Relaxed structures from a DFT study of an S vacancy near the interface of amorphous SiO2 on monolayer MoS2

They can include metastable forms and reference structures, such as a clean host or a free molecule. Learned potentials proposed many of the starting structures, and made any amorphous part.

A periodic cell (H8Mo16O86S31Si41), relaxed in HSE06+D3(BJ):
182
Lattice="12.6898 0 0 0 10.9897 0 0 0 22.2049" pbc="T T T"
S 4 0.04 1.52
S 7.191 0.036 1.519
S 5.599 2.786 1.526
S 8.85 2.789 1.548
S 5.597 8.268 1.529
S 8.792 8.287 1.531
S 0.798 0.102 1.558
S 10.399 0.092 1.553
S 2.346 2.797 1.557
S 0.804 5.475 1.569
S 3.987 5.512 1.554
S 7.204 5.509 1.55
S 10.4 5.471 1.563
S 2.419 8.275 1.566
S 11.937 8.293 1.554
Mo 0.801 1.894 3.123
Mo 4.001 1.869 3.058
Mo 7.199 1.865 3.059
Mo 10.403 1.897 3.11
Mo 2.397 4.601 3.106
Mo 5.597 4.606 3.073
Mo 8.805 4.596 3.093
Mo 11.943 4.576 3.131
Mo 0.825 7.357 3.085
Mo 4.011 7.353 3.075
Mo 7.202 7.361 3.057
Mo 10.363 7.359 3.077
Mo 2.419 10.13 3.074
Mo 5.596 10.115 3.055
Mo 8.772 10.117 3.066
Mo 11.948 10.138 3.094
S 7.18 0.038 4.593
S 0.851 0.065 4.639
S 4.013 0.051 4.59
S 10.342 0.056 4.609
S 2.417 2.757 4.635
S 5.6 2.77 4.598
S 8.787 2.756 4.626
S 11.947 2.789 4.647
S 0.809 5.533 4.649
S 4.013 5.524 4.618
S 7.194 5.529 4.603
S 10.376 5.532 4.636
S 2.423 8.286 4.608
S 5.612 8.275 4.583
S 8.768 8.28 4.598
S 11.938 8.285 4.617
H 10.976 1.119 6.492
H 4.841 8.768 6.813
O 4.556 9.522 7.333
O 10.993 1.321 7.428
H 11.963 6.841 7.484
O 9.545 8.966 7.627
O 10.945 4.007 7.727
H 10.122 8.188 7.671
O 11.074 6.682 7.803
O 0.59 2.748 7.925
O 7.128 9.844 7.973
Si 11.65 2.605 8.115
Si 5.596 10.101 8.422
O 5.224 0.668 8.628
Si 10.831 5.319 8.671
Si 8.353 9.06 8.696
O 3.07 2.174 8.851
Si 1.519 2.36 9.209
O 9.331 5.404 9.242
O 7.892 7.591 9.208
Si 4.524 1.825 9.49
O 5.491 3.106 9.466
O 6.624 5.363 9.524
O 11.413 2.332 9.712
O 0.909 0.949 9.782
O 12 5.203 9.776
Si 8.006 6.131 9.84
O 5.469 9.355 9.842
O 8.76 9.864 10.029
Si 5.531 4.475 10.311
O 4.051 5.103 10.284
O 1.303 3.503 10.355
O 11.191 10.791 10.443
Si 12.135 1.105 10.488
O 1.662 6.081 10.458
Si 0.583 4.905 10.715
O 3.743 7.613 10.71
Si 9.674 10.716 11.007
O 9.073 1.238 11.125
O 4.371 1.484 11.063
Si 3.151 6.179 11.063
Si 4.53 8.942 11.062
O 3.425 10.086 11.343
O 8.106 6.052 11.454
O 5.852 4.331 11.898
O 12.447 1.476 12.035
O 10.55 5.963 12.026
Si 3.726 0.474 12.136
O 9.144 3.649 12.214
O 0.183 5.01 12.297
Si 8.603 2.132 12.387
Si 9.142 5.268 12.4
O 5.49 8.763 12.357
O 6.984 2.133 12.464
O 0.733 10.067 12.544
O 9.669 10.066 12.5
O 2.363 1.125 12.686
O 3.122 5.949 12.674
O 12.493 7.615 12.785
Si 0.837 0.659 12.911
Si 11.875 6.131 12.926
Si 6.061 3.29 13.104
O 4.769 0.085 13.315
Si 0.679 8.764 13.489
Si 5.78 9.828 13.546
O 7.293 10.343 13.563
O 9.092 1.309 13.715
O 4.667 2.771 13.749
O 2.186 8.193 13.713
Si 8.856 10.681 13.769
O 8.878 5.573 13.952
Si 2.766 6.717 14.05
O 6.869 3.916 14.37
O 0.452 0.871 14.454
O 11.413 5.973 14.473
O 1.604 5.977 14.926
O 4.129 6.827 14.927
O 5.507 9.1 14.948
O 0.065 9.275 14.911
Si 9.915 6.023 15.098
O 9.382 10.051 15.144
Si 4.078 2.835 15.26
O 2.83 3.821 15.268
O 9.345 7.457 15.561
Si 0.288 10.729 15.594
O 3.595 1.39 15.78
Si 4.811 7.963 15.845
Si 6.774 3.673 15.966
Si 1.808 4.799 16.02
O 5.206 3.418 16.276
O 9.932 4.99 16.337
Si 9.256 8.901 16.263
O 7.61 2.351 16.42
O 11.778 0.218 16.516
O 0.519 3.919 16.499
O 1.649 10.703 16.455
O 3.668 8.679 16.735
O 7.38 4.904 16.834
O 5.936 7.398 16.884
Si 2.686 0.825 16.986
O 7.861 9.141 17.079
O 10.517 8.936 17.253
O 2.437 5.431 17.379
Si 8.859 4.893 17.542
O 9.619 1.11 17.59
O 1.893 2.024 17.715
Si 8.372 2.086 17.835
Si 11.171 0.827 17.869
Si 0.623 3.027 17.874
Si 6.682 8.405 17.936
O 3.638 0.059 18.037
Si 3.861 9.449 18.146
O 11.983 2.186 18.224
O 8.963 3.507 18.36
O 9.175 6.115 18.518
O 5.454 9.313 18.535
O 12.671 8.515 18.724
Si 11.154 9.087 18.726
H 6.776 0.793 18.763
O 7.36 1.526 18.961
Si 2.101 5.246 18.967
O 11.257 10.687 19.038
O 0.986 4.056 19.07
O 2.731 8.849 19.13
O 7.425 7.81 19.24
H 3.973 4.158 19.518
O 1.507 6.591 19.596
Si 1.313 8.192 19.603
Si 8.891 7.225 19.655
O 10.113 8.299 19.701
O 3.444 4.903 19.799
O 8.827 6.593 21.131
O 0.957 8.762 21.065
H 8.054 6.094 21.398
H 1.625 8.677 21.753

A periodic cell (H8Mo16O86S31Si41, charge -3, net moment 1 μB), relaxed in HSE06+D3(BJ):
182
Lattice="12.6898 0 0 0 10.9897 0 0 0 22.2049" pbc="T T T"
S 4.199 0.93 1.275
S 7.413 0.934 1.282
S 1.01 0.993 1.331
S 2.562 3.68 1.293
S 5.808 3.686 1.283
S 9.037 3.689 1.316
S 1.006 6.31 1.329
S 4.207 6.4 1.294
S 2.604 9.14 1.3
S 9.01 9.137 1.301
S 12.123 9.125 1.329
S 5.814 9.159 1.279
S 10.597 1.014 1.358
S 10.594 6.309 1.378
S 7.396 6.411 1.351
Mo 2.622 0 2.82
Mo 5.8 0.019 2.796
Mo 4.218 2.763 2.814
Mo 7.387 2.765 2.833
Mo 5.79 5.505 2.841
Mo 1.029 8.204 2.843
Mo 4.216 8.236 2.809
Mo 7.401 8.254 2.836
Mo 8.977 10.982 2.832
Mo 12.165 10.972 2.843
Mo 1.094 2.765 2.943
Mo 12.171 5.427 2.936
Mo 2.652 5.484 2.855
Mo 8.943 5.468 2.896
Mo 10.563 8.214 2.873
Mo 10.498 2.817 2.962
S 4.214 0.924 4.333
S 7.38 0.915 4.343
S 2.625 9.149 4.344
S 5.798 9.181 4.317
S 1.056 0.881 4.393
S 10.568 0.894 4.36
S 12.163 3.616 4.45
S 2.685 3.667 4.407
S 5.791 3.662 4.361
S 8.904 3.661 4.448
S 1.072 6.397 4.417
S 4.221 6.431 4.377
S 7.358 6.433 4.397
S 10.558 6.381 4.435
S 12.156 9.137 4.383
S 8.974 9.163 4.377
H 4.962 9.49 6.209
H 10.861 0.918 6.391
H 10.865 6.204 6.691
O 4.549 9.696 7.065
O 10.993 1.005 7.359
O 10.858 6.32 7.664
H 10.006 7.924 7.701
O 10.831 3.666 7.781
O 9.445 8.712 7.764
O 0.531 2.45 7.96
Si 11.585 2.276 8.093
O 6.995 9.562 8.18
Si 5.418 9.828 8.383
Si 10.713 5.029 8.625
Si 8.245 8.761 8.806
O 5.183 0.303 9.044
O 3.019 1.88 8.981
Si 1.448 2.078 9.238
O 7.783 7.283 9.293
O 9.254 5.084 9.353
O 4.889 8.742 9.473
O 6.528 5.046 9.649
Si 4.432 1.54 9.704
O 11.349 1.994 9.712
O 5.404 2.815 9.669
O 11.917 5.024 9.728
O 0.865 0.662 9.841
Si 7.92 5.821 9.901
O 8.67 9.525 10.174
O 1.198 3.254 10.353
Si 12.075 0.793 10.507
Si 5.459 4.191 10.493
O 3.993 4.85 10.504
O 1.601 5.823 10.545
O 11.124 10.479 10.488
Si 0.475 4.663 10.674
Si 4.412 8.676 10.985
Si 9.618 10.41 11.079
O 9.009 0.933 11.204
O 4.212 1.313 11.298
Si 3.026 5.853 11.297
O 3.647 7.312 11.253
O 3.373 9.863 11.35
O 7.986 5.777 11.525
O 10.426 5.694 12.044
O 5.692 8.79 11.986
O 12.383 1.135 12.07
O 5.801 4.035 12.088
Si 3.634 0.176 12.271
O 9.049 3.362 12.261
O 0.046 4.711 12.259
Si 9.032 4.984 12.437
Si 8.539 1.837 12.456
O 6.918 1.811 12.558
O 9.66 9.796 12.591
O 0.666 9.717 12.652
O 12.38 7.31 12.848
O 2.265 0.755 12.885
O 2.843 5.477 12.874
Si 11.765 5.821 12.922
Si 0.72 0.315 13
Si 6.008 2.948 13.261
Si 5.813 9.528 13.422
O 4.687 10.702 13.422
Si 0.567 8.422 13.608
O 7.276 10.129 13.648
O 9.075 1.049 13.79
O 4.614 2.444 13.923
O 2.035 7.79 13.888
Si 8.848 10.419 13.853
O 8.77 5.292 13.987
Si 2.605 6.311 14.241
O 0.244 0.543 14.516
O 6.865 3.485 14.537
O 11.334 5.609 14.467
O 5.571 8.471 14.6
O 4.028 6.408 15.011
O 12.618 8.961 15.01
Si 9.848 5.697 15.114
O 1.504 5.631 15.23
O 9.369 9.759 15.212
Si 4.026 2.508 15.441
O 2.78 3.499 15.472
O 9.35 7.154 15.58
Si 4.839 7.603 15.735
Si 0.155 10.424 15.688
O 3.533 1.064 15.947
Si 6.744 3.285 16.145
Si 1.768 4.438 16.3
O 9.873 4.607 16.293
Si 9.216 8.585 16.314
O 5.171 3.08 16.431
O 3.792 8.546 16.518
O 1.548 10.406 16.487
O 11.68 10.914 16.643
O 7.554 1.974 16.665
O 0.47 3.557 16.74
O 5.926 7.061 16.814
O 7.364 4.545 16.951
Si 2.597 0.467 17.123
O 7.785 8.815 17.051
O 10.439 8.627 17.338
Si 8.881 4.566 17.572
O 2.421 5.008 17.668
O 9.551 0.734 17.855
O 1.812 1.636 17.894
Si 6.642 8.04 17.929
Si 11.117 0.453 18.057
Si 8.361 1.787 18.073
Si 0.562 2.65 18.112
Si 3.826 9.04 18.069
O 3.507 10.622 18.146
O 11.917 1.809 18.424
O 9.059 3.216 18.425
O 9.258 5.87 18.394
O 5.381 8.873 18.538
O 12.596 8.053 18.703
O 2.679 8.221 18.834
Si 11.11 8.685 18.813
O 7.302 1.307 19.177
O 7.415 7.437 19.197
O 11.274 10.272 19.16
O 0.9 3.661 19.314
Si 2.028 4.846 19.261
Si 8.86 6.817 19.65
Si 1.276 7.805 19.575
O 1.366 6.209 19.786
O 10.05 7.93 19.776
H 7.493 1.315 20.117
O 3.361 4.447 20.053
O 8.722 5.862 20.896
O 1.057 8.693 20.87
H 3.313 4.29 21.006
H 1.669 8.755 21.622
H 8.286 6.091 21.736

A periodic cell (H8Mo16O86S31Si41, charge +3, net moment 1 μB), relaxed in HSE06+D3(BJ):
182
Lattice="12.6898 0 0 0 10.9897 0 0 0 22.2049" pbc="T T T"
S 5.268 2.616 2.118
S 3.646 5.347 2.137
S 6.881 5.338 2.106
S 10.085 5.415 2.133
S 2.086 8.146 2.14
S 5.253 8.118 2.09
S 8.456 8.158 2.092
S 3.668 10.869 2.133
S 6.859 10.877 2.122
S 2.04 2.59 2.203
S 8.486 2.59 2.151
S 0.473 5.41 2.165
S 11.633 8.198 2.158
S 0.529 10.949 2.227
S 10.024 10.925 2.18
S 11.639 2.64 2.426
Mo 5.271 4.445 3.647
Mo 3.682 7.201 3.648
Mo 6.861 7.2 3.6
Mo 5.269 9.945 3.646
Mo 3.703 1.708 3.676
Mo 6.849 1.716 3.667
Mo 2.067 4.451 3.7
Mo 8.481 4.453 3.659
Mo 11.609 4.568 3.737
Mo 0.52 7.248 3.698
Mo 10.018 7.26 3.661
Mo 2.118 9.951 3.707
Mo 8.425 9.954 3.677
Mo 11.617 10.008 3.726
Mo 9.971 1.7 3.762
Mo 0.571 1.698 3.857
S 5.295 8.095 5.143
S 5.282 2.636 5.202
S 8.407 2.647 5.232
S 0.517 5.422 5.239
S 3.695 5.373 5.194
S 6.867 5.379 5.161
S 9.998 5.45 5.197
S 2.136 8.116 5.222
S 8.392 8.112 5.161
S 11.605 8.159 5.218
S 3.724 10.869 5.204
S 6.829 10.875 5.179
S 2.199 2.636 5.252
S 0.568 10.814 5.291
S 9.98 10.852 5.252
O 11.743 2.315 5.986
H 11.39 1.42 6.121
O 11.233 4.343 7.5
Si 12.017 2.953 7.592
O 9.638 8.933 7.571
O 4.433 9.329 7.613
O 0.927 3.073 7.745
H 10.319 8.287 7.826
O 7.105 9.599 7.793
H 4.073 8.547 8.04
O 11.444 6.898 8.3
O 5.423 0.618 8.437
Si 5.667 10.008 8.445
O 3.265 2.13 8.582
Si 8.39 9.009 8.615
H 12.244 7.248 8.702
O 11.445 1.993 8.752
Si 11.045 5.379 8.77
Si 1.745 2.375 9.009
O 9.492 5.335 9.136
O 1 0.931 9.233
O 5.634 3.106 9.223
O 8.104 7.548 9.203
Si 4.707 1.8 9.289
O 6.815 5.336 9.347
O 12.13 4.828 9.804
Si 8.179 6.063 9.79
O 8.69 10.016 9.811
Si 12.18 0.994 9.876
O 5.702 9.397 9.919
O 4.206 5.165 9.964
O 11.201 10.708 9.975
Si 5.661 4.477 10.085
O 1.773 5.967 10.238
O 1.537 3.358 10.28
O 3.8 7.666 10.365
Si 0.794 4.752 10.69
O 4.475 1.484 10.841
Si 3.285 6.2 10.79
Si 9.75 10.752 10.753
O 9.298 1.314 10.888
Si 4.574 8.933 10.978
O 3.481 10.108 11.103
O 12.481 1.448 11.406
O 8.285 5.963 11.389
O 5.915 4.355 11.665
Si 3.767 0.498 11.913
O 10.764 5.909 11.9
O 9.385 3.616 12.076
O 0.767 10.066 12.127
Si 8.756 2.137 12.186
O 7.137 2.203 12.181
O 0.413 4.955 12.247
O 9.753 10.069 12.218
O 2.352 1.149 12.329
Si 9.367 5.214 12.33
O 5.382 8.683 12.344
Si 0.801 0.675 12.443
O 3.304 6.03 12.394
O 12.677 7.586 12.497
Si 12.087 6.121 12.812
Si 6.212 3.336 12.878
O 4.803 0.114 13.092
Si 0.805 8.809 13.155
O 7.34 10.286 13.277
O 2.332 8.28 13.375
Si 5.797 9.854 13.413
O 9.153 1.253 13.488
O 4.836 2.819 13.546
Si 8.907 10.632 13.513
Si 2.921 6.815 13.769
O 0.275 0.927 13.937
O 9.154 5.486 13.884
O 7.05 4.002 14.093
O 11.636 6.067 14.36
O 0.178 9.354 14.549
O 1.754 6.065 14.621
O 4.268 6.924 14.657
O 5.543 9.255 14.872
O 9.454 10.012 14.874
O 2.981 3.91 15.028
Si 10.147 6.057 15.019
Si 4.272 2.98 15.065
Si 0.372 10.849 15.164
O 9.473 7.465 15.401
O 3.891 1.536 15.645
Si 6.966 3.82 15.708
Si 1.935 4.897 15.74
Si 4.879 8.015 15.675
O 1.843 10.907 15.81
O 5.385 3.673 16.022
O 7.728 2.454 16.15
Si 9.358 8.925 16.06
O 11.973 0.27 16.24
O 0.643 4.01 16.189
O 10.218 5.103 16.314
Si 2.803 0.902 16.646
O 7.634 5.019 16.572
O 3.681 8.614 16.579
O 6.023 7.443 16.682
O 7.963 9.18 16.868
O 10.639 9.006 17.03
O 2.516 5.56 17.105
O 9.748 1.167 17.224
O 1.944 2.048 17.38
Si 9.039 4.948 17.416
Si 8.496 2.119 17.545
Si 11.295 0.904 17.551
Si 0.72 3.097 17.553
Si 6.759 8.472 17.719
O 3.588 0.044 17.758
O 12.063 2.287 17.905
Si 3.895 9.463 17.94
O 9.066 3.517 18.159
O 5.508 9.379 18.291
H 6.876 0.803 18.379
O 9.253 6.108 18.501
Si 11.249 9.188 18.51
O 7.5 1.48 18.645
O 0.074 8.616 18.634
Si 2.197 5.309 18.686
O 1.108 4.098 18.767
O 11.366 10.798 18.763
H 4.22 4.45 19.002
O 7.503 7.894 19.034
O 2.803 8.9 18.997
O 1.564 6.602 19.402
O 3.569 4.966 19.478
Si 8.967 7.346 19.494
Si 1.411 8.197 19.47
O 10.183 8.428 19.49
O 8.858 6.853 21.047
O 1.184 8.597 21.044
H 8.187 6.181 21.173
H 1.086 9.54 21.181

A periodic cell (H8Mo16O86S31Si41, charge -2), relaxed in HSE06+D3(BJ):
182
Lattice="12.6898 0 0 0 10.9897 0 0 0 22.2049" pbc="T T T"
S 1.884 2.27 1.635
S 11.378 2.255 1.63
S 5.036 2.273 1.691
S 8.187 2.27 1.662
S 0.211 4.967 1.696
S 3.422 5.014 1.685
S 6.586 5.042 1.684
S 9.775 5.023 1.671
S 1.836 7.728 1.714
S 11.355 7.747 1.712
S 5.018 7.77 1.71
S 8.206 7.785 1.732
S 0.262 10.46 1.652
S 3.439 10.501 1.686
S 6.624 10.526 1.713
S 9.792 10.551 1.7
Mo 0.291 1.323 3.095
Mo 3.437 1.354 3.204
Mo 6.621 1.374 3.236
Mo 9.79 1.488 3.189
Mo 11.234 4.013 3.195
Mo 1.84 4.062 3.207
Mo 5.012 4.108 3.224
Mo 8.175 4.113 3.205
Mo 0.239 6.807 3.228
Mo 3.426 6.835 3.237
Mo 9.778 6.827 3.25
Mo 6.607 6.857 3.241
Mo 1.84 9.582 3.216
Mo 5.023 9.608 3.233
Mo 8.212 9.629 3.244
Mo 11.384 9.603 3.228
S 1.784 2.235 4.719
S 0.184 4.901 4.722
S 3.414 10.525 4.744
S 0.252 10.572 4.735
S 9.828 10.629 4.729
S 5.013 2.278 4.763
S 8.243 2.326 4.78
S 9.747 4.943 4.786
S 3.407 4.995 4.757
S 6.598 5.019 4.761
S 1.825 7.744 4.766
S 5.014 7.769 4.765
S 8.203 7.775 4.781
S 11.372 7.753 4.762
S 6.617 10.536 4.767
H 11.561 1.884 5.805
O 11.458 1.76 6.761
H 4.901 8.934 6.753
H 11.579 6.895 6.926
O 4.682 9.493 7.508
O 11.2 4.257 7.645
O 9.784 9.147 7.694
Si 11.942 2.837 7.823
H 10.395 8.397 7.764
O 0.881 3.05 7.861
O 11.327 6.904 7.862
O 7.307 9.94 7.957
Si 5.785 10.197 8.423
O 5.421 0.78 8.584
Si 11.067 5.508 8.64
Si 8.544 9.201 8.691
O 3.307 2.363 8.816
Si 1.749 2.544 9.125
O 8.118 7.731 9.232
O 11.561 2.304 9.337
O 9.577 5.534 9.275
Si 4.748 1.954 9.433
O 5.737 3.221 9.449
O 6.864 5.491 9.497
O 1.127 1.093 9.599
O 12.19 5.323 9.793
Si 8.242 6.261 9.828
O 5.727 9.57 9.918
O 8.881 10.043 10.035
Si 12.318 1.198 10.237
O 4.278 5.231 10.24
O 1.493 3.614 10.344
Si 5.761 4.606 10.261
O 11.375 10.876 10.318
O 1.887 6.201 10.425
Si 0.797 5.033 10.684
O 3.986 7.746 10.665
Si 9.878 10.864 10.947
O 4.564 1.607 11.008
Si 3.38 6.315 11.01
O 9.342 1.411 11.087
Si 4.737 9.086 11.062
O 3.6 10.204 11.335
O 8.313 6.188 11.454
O 12.616 1.61 11.794
O 6.072 4.487 11.855
O 10.769 6.121 12.008
Si 3.899 0.618 12.079
O 9.386 3.802 12.204
Si 8.837 2.288 12.344
O 0.411 5.154 12.277
O 7.216 2.291 12.404
Si 9.367 5.42 12.387
O 5.643 8.896 12.4
O 0.913 10.216 12.416
O 9.881 10.231 12.453
O 2.52 1.274 12.6
O 3.345 6.107 12.629
Si 0.972 0.822 12.736
O 0.026 7.764 12.705
Si 12.105 6.283 12.886
Si 6.299 3.45 13.054
O 4.949 0.262 13.269
Si 0.887 8.932 13.388
Si 5.956 10.009 13.536
O 7.485 10.495 13.524
O 2.393 8.365 13.634
O 9.293 1.46 13.679
O 4.908 2.946 13.713
Si 9.054 10.833 13.718
O 9.13 5.719 13.947
Si 2.994 6.9 13.99
O 0.509 1.051 14.262
O 7.124 4.08 14.306
O 11.659 6.16 14.443
O 4.366 7.029 14.849
O 0.26 9.46 14.798
O 1.856 6.168 14.903
O 5.671 9.342 14.968
Si 10.165 6.2 15.082
O 9.591 10.211 15.088
Si 4.33 3.048 15.225
O 3.04 3.98 15.209
Si 0.491 10.933 15.442
O 9.572 7.631 15.525
O 3.92 1.6 15.786
Si 5.008 8.145 15.819
Si 7.016 3.886 15.912
Si 2.054 4.978 15.988
O 5.439 3.707 16.206
Si 9.467 9.077 16.226
O 1.927 10.924 16.167
O 10.21 5.192 16.339
O 7.793 2.535 16.378
O 0.746 4.121 16.45
O 12.062 0.395 16.466
O 3.832 8.78 16.725
O 7.658 5.107 16.761
O 6.151 7.576 16.83
Si 2.908 0.99 16.883
O 8.059 9.323 17.014
O 10.732 9.134 17.205
O 9.852 1.301 17.437
O 2.705 5.571 17.351
Si 9.11 5.078 17.526
O 2.054 2.149 17.596
Si 11.39 1.015 17.788
Si 8.601 2.251 17.766
Si 0.834 3.197 17.808
Si 6.887 8.588 17.89
O 3.767 0.176 17.969
O 12.173 2.39 18.141
Si 4.025 9.577 18.125
O 9.197 3.667 18.295
O 9.399 6.286 18.52
O 5.634 9.478 18.474
H 6.959 1.004 18.702
O 0.187 8.737 18.693
Si 11.353 9.29 18.692
O 7.647 1.636 18.903
Si 2.322 5.398 18.933
O 1.222 4.193 19.015
O 11.445 10.897 18.971
O 2.911 8.987 19.123
O 7.644 8.012 19.181
O 1.643 6.733 19.5
Si 9.09 7.406 19.648
Si 1.484 8.335 19.606
O 10.297 8.511 19.645
O 3.689 5.038 19.702
H 3.697 4.975 20.66
O 8.971 6.678 21.053
O 1.118 8.843 21.07
H 8.758 7.133 21.88
H 1.494 8.472 21.88

A periodic cell (H8Mo16O86S32Si41), relaxed in r2SCAN+rVV10:
183
Lattice="12.6898 0 0 0 10.9897 0 0 0 22.2049" pbc="T T T"
S 2.454 2.717 1.517
S 5.629 2.709 1.516
S 8.8 2.707 1.511
S 11.975 2.715 1.513
S 0.869 5.465 1.521
S 4.039 5.456 1.522
S 7.212 5.452 1.52
S 10.391 5.46 1.517
S 5.627 8.208 1.52
S 8.802 8.217 1.521
S 11.965 8.199 1.526
S 10.384 10.945 1.516
S 0.871 10.954 1.522
S 4.039 10.954 1.521
S 7.211 10.95 1.52
S 2.464 8.206 1.552
Mo 0.872 1.796 3.073
Mo 4.043 1.799 3.071
Mo 7.216 1.794 3.073
Mo 10.386 1.796 3.064
Mo 2.453 4.543 3.081
Mo 5.627 4.537 3.075
Mo 8.805 4.538 3.07
Mo 11.972 4.548 3.074
Mo 0.864 7.29 3.085
Mo 4.05 7.285 3.084
Mo 7.22 7.289 3.067
Mo 10.381 7.29 3.079
Mo 2.457 10.047 3.088
Mo 5.626 10.042 3.08
Mo 8.793 10.034 3.081
Mo 11.977 10.034 3.075
S 2.456 2.71 4.633
S 5.63 2.708 4.633
S 8.804 2.708 4.629
S 11.975 2.717 4.616
S 0.864 5.458 4.64
S 4.044 5.452 4.637
S 7.218 5.455 4.627
S 10.38 5.456 4.63
S 2.458 8.207 4.641
S 5.64 8.201 4.627
S 8.79 8.199 4.632
S 11.966 8.206 4.64
S 10.385 10.947 4.614
S 0.865 10.96 4.639
S 4.043 10.969 4.635
S 7.21 10.957 4.638
H 11.043 1.076 6.499
H 4.734 8.599 7.057
O 10.992 1.318 7.426
O 4.542 9.473 7.407
H 11.94 6.858 7.486
O 9.566 9.016 7.627
O 10.936 4.009 7.71
H 10.129 8.223 7.654
O 11.043 6.687 7.79
O 0.587 2.759 7.922
O 7.134 9.864 7.982
Si 11.645 2.611 8.112
Si 5.604 10.098 8.459
O 5.207 0.665 8.61
Si 10.817 5.319 8.663
Si 8.365 9.075 8.695
O 3.07 2.189 8.835
Si 1.521 2.374 9.208
O 9.315 5.388 9.24
O 7.898 7.592 9.161
O 5.497 3.11 9.447
Si 4.522 1.832 9.479
O 6.599 5.389 9.501
O 11.402 2.347 9.711
O 0.909 0.965 9.79
O 11.995 5.21 9.762
Si 7.993 6.139 9.821
O 5.522 9.39 9.907
O 8.763 9.843 10.055
Si 5.519 4.484 10.29
O 4.026 5.092 10.265
O 1.309 3.52 10.354
O 1.65 6.109 10.448
O 11.196 10.795 10.435
Si 12.128 1.12 10.49
Si 0.578 4.921 10.708
O 3.764 7.617 10.667
Si 3.147 6.193 11.044
Si 9.682 10.717 11.015
O 9.075 1.24 11.115
O 4.367 1.495 11.054
Si 4.53 8.946 11.082
O 3.416 10.091 11.343
O 8.088 6.08 11.438
O 5.851 4.348 11.878
O 12.43 1.503 12.039
O 10.54 5.972 12.008
Si 3.719 0.487 12.132
O 9.112 3.663 12.188
O 0.179 5.02 12.292
O 6.956 2.122 12.42
Si 8.581 2.139 12.368
Si 9.123 5.284 12.383
O 5.443 8.738 12.41
O 0.716 10.091 12.528
O 9.689 10.086 12.519
O 2.354 1.147 12.678
O 3.123 5.974 12.659
O 12.496 7.628 12.759
Si 0.825 0.681 12.91
Si 11.867 6.146 12.914
Si 6.045 3.286 13.074
O 4.766 0.101 13.313
Si 0.671 8.783 13.473
O 7.289 10.333 13.547
Si 5.765 9.834 13.567
O 9.06 1.332 13.712
O 4.638 2.782 13.71
O 2.19 8.229 13.693
Si 8.847 10.698 13.774
O 8.861 5.59 13.938
Si 2.766 6.748 14.037
O 6.871 3.894 14.339
O 0.45 0.885 14.459
O 11.402 6 14.463
O 1.594 6.018 14.914
O 4.13 6.85 14.919
O 0.044 9.283 14.898
O 5.497 9.141 14.991
Si 9.899 6.04 15.087
Si 4.047 2.851 15.225
O 2.793 3.836 15.226
O 9.368 10.082 15.159
O 9.321 7.475 15.555
Si 0.276 10.734 15.595
O 3.564 1.401 15.744
Si 6.75 3.678 15.943
Si 4.8 7.976 15.863
Si 1.797 4.828 16.003
O 5.175 3.444 16.233
O 9.924 4.994 16.318
Si 9.239 8.918 16.269
O 7.568 2.35 16.422
O 11.767 0.229 16.519
O 0.497 3.965 16.49
O 1.64 10.693 16.456
O 7.365 4.92 16.794
O 3.641 8.674 16.754
O 5.925 7.409 16.902
Si 2.667 0.841 16.967
O 7.849 9.158 17.094
O 10.509 8.948 17.252
O 2.452 5.449 17.36
Si 8.838 4.909 17.517
O 9.6 1.132 17.576
O 1.857 2.038 17.68
Si 8.344 2.097 17.835
Si 11.152 0.853 17.866
Si 0.602 3.057 17.86
O 3.633 0.087 18.018
Si 6.668 8.423 17.954
O 11.956 2.222 18.216
Si 3.844 9.474 18.151
O 8.935 3.528 18.35
O 9.153 6.152 18.475
O 5.436 9.332 18.548
H 6.639 0.922 18.732
O 12.658 8.544 18.716
Si 11.138 9.114 18.728
Si 2.103 5.263 18.943
O 7.357 1.513 18.971
O 11.237 10.715 19.043
O 0.974 4.084 19.059
O 2.716 8.892 19.154
O 7.408 7.83 19.264
O 1.494 6.611 19.576
Si 8.882 7.237 19.642
Si 1.296 8.214 19.599
O 3.489 4.859 19.675
O 10.102 8.318 19.707
H 3.51 4.829 20.634
O 8.84 6.565 21.108
O 0.922 8.764 21.071
H 8.099 5.993 21.328
H 1.619 8.748 21.737
